Relaxed crystal structures

Sc2FeAlSi (C2/m), relaxed in r2SCAN:
{"group": "C2/m", "cell": {"a": 9.934, "b": 4.118, "c": 9.6, "beta": 116.56}, "sites": [["Sc", "4i", 0.0046, 0, 0.3243], ["Sc", "4i", 0.1838, 0, 0.1032], ["Fe", "4i", 0.2819, 0, 0.6592], ["Al", "4i", 0.3492, 0, 0.4374], ["Si", "4i", 0.4828, 0, 0.1166]]}

Sc2FeAlSi (Pmc21), relaxed in r2SCAN:
{"group": "Pmc2_1", "cell": {"a": 3.842, "b": 6.772, "c": 6.6}, "sites": [["Sc", "2b", 0.5, 0.4243, 0.175], ["Sc", "2b", 0.5, 0.0881, 0.8238], ["Fe", "2a", 0, 0.6138, 0.3783], ["Si", "2a", 0, 0.8697, 0.6265], ["Al", "2a", 0, 0.752, 0.0037]]}

Sc2FeAlSi (Imm2), relaxed in r2SCAN:
{"group": "Imm2", "cell": {"a": 8.21, "b": 3.95, "c": 5.372}, "sites": [["Sc", "4c", 0.2032, 0, 0.5], ["Al", "2a", 0, 0, 0.0066], ["Fe", "2b", 0, 0.5, 0.2769], ["Si", "2b", 0, 0.5, 0.7241]]}

Sc4Fe2AlSi3 (Cm), relaxed in r2SCAN:
{"group": "Cm", "cell": {"a": 9.947, "b": 4.054, "c": 9.528, "beta": 117.94}, "sites": [["Sc", "2a", 0.003, 0, 0.326], ["Sc", "2a", 0.9943, 0, 0.6743], ["Sc", "2a", 0.1758, 0, 0.0991], ["Sc", "2a", 0.8084, 0, 0.8917], ["Fe", "2a", 0.2696, 0, 0.6362], ["Fe", "2a", 0.7142, 0, 0.3597], ["Al", "2a", 0.3558, 0, 0.4342], ["Si", "2a", 0.6475, 0, 0.5653], ["Si", "2a", 0.48, 0, 0.1169], ["Si", "2a", 0.5037, 0, 0.8753]]}

Sc2FeAlSi (C2/m), relaxed in r2SCAN:
{"group": "C2/m", "cell": {"a": 10.69, "b": 3.744, "c": 10.043, "beta": 118.58}, "sites": [["Sc", "4i", -0.0057, 0, 0.3328], ["Sc", "4i", 0.1975, 0, 0.1269], ["Fe", "4i", 0.2762, 0, 0.6132], ["Si", "4i", 0.3702, 0, 0.4361], ["Al", "4i", 0.4831, 0, 0.1201]]}

Sc2FeBeSi (C2/m), relaxed in r2SCAN:
{"group": "C2/m", "cell": {"a": 10.054, "b": 3.848, "c": 9.386, "beta": 118.94}, "sites": [["Sc", "4i", -0.0022, 0, 0.3307], ["Sc", "4i", 0.1902, 0, 0.1149], ["Fe", "4i", 0.2688, 0, 0.6171], ["Be", "4i", 0.3649, 0, 0.4399], ["Si", "4i", 0.4877, 0, 0.1209]]}

Sc4Fe2AlSi3 (P21/m), relaxed in r2SCAN:
{"group": "P2_1/m", "cell": {"a": 9.992, "b": 4.03, "c": 9.554, "beta": 117.92}, "sites": [["Sc", "2e", 0.7469, 0.25, 0.3224], ["Sc", "2e", 0.2592, 0.75, 0.3275], ["Sc", "2e", 0.9314, 0.25, 0.1007], ["Sc", "2e", 0.4359, 0.75, 0.1055], ["Fe", "2e", 0.032, 0.25, 0.6498], ["Fe", "2e", 0.5266, 0.75, 0.6291], ["Al", "2e", 0.1105, 0.25, 0.4397], ["Si", "2e", 0.6012, 0.75, 0.4309], ["Si", "2e", 0.2426, 0.25, 0.1243], ["Si", "2e", 0.7308, 0.75, 0.1151]]}

Sc4Fe2AlSi3 (Cm), relaxed in r2SCAN:
{"group": "Cm", "cell": {"a": 9.997, "b": 4.017, "c": 9.629, "beta": 118.39}, "sites": [["Sc", "2a", 0.002, 0, 0.334], ["Sc", "2a", 0.9993, 0, 0.6738], ["Sc", "2a", 0.1831, 0, 0.1067], ["Sc", "2a", 0.8099, 0, 0.8855], ["Fe", "2a", 0.2734, 0, 0.6285], ["Fe", "2a", 0.7307, 0, 0.3783], ["Si", "2a", 0.3549, 0, 0.4346], ["Si", "2a", 0.6437, 0, 0.5642], ["Al", "2a", 0.4873, 0, 0.1232], ["Si", "2a", 0.5087, 0, 0.8749]]}

Sc4Fe2AlSi3 (P-1), relaxed in r2SCAN:
{"group": "P-1", "cell": {"a": 5.37, "b": 8.109, "c": 9.53, "alpha": 90.03, "beta": 115.38, "gamma": 67.66}, "sites": [["Sc", "2i", 0.0122, 0.9954, 0.3272], ["Sc", "2i", 0.0088, 0.4973, 0.3275], ["Sc", "2i", 0.3661, 0.9072, 0.1011], ["Sc", "2i", 0.372, 0.4077, 0.1064], ["Fe", "2i", 0.5508, 0.8517, 0.6483], ["Fe", "2i", 0.558, 0.3651, 0.6385], ["Al", "2i", 0.7032, 0.8262, 0.4352], ["Si", "2i", 0.7093, 0.3241, 0.4351], ["Si", "2i", 0.976, 0.7554, 0.121], ["Si", "2i", 0.9751, 0.2576, 0.1195]]}
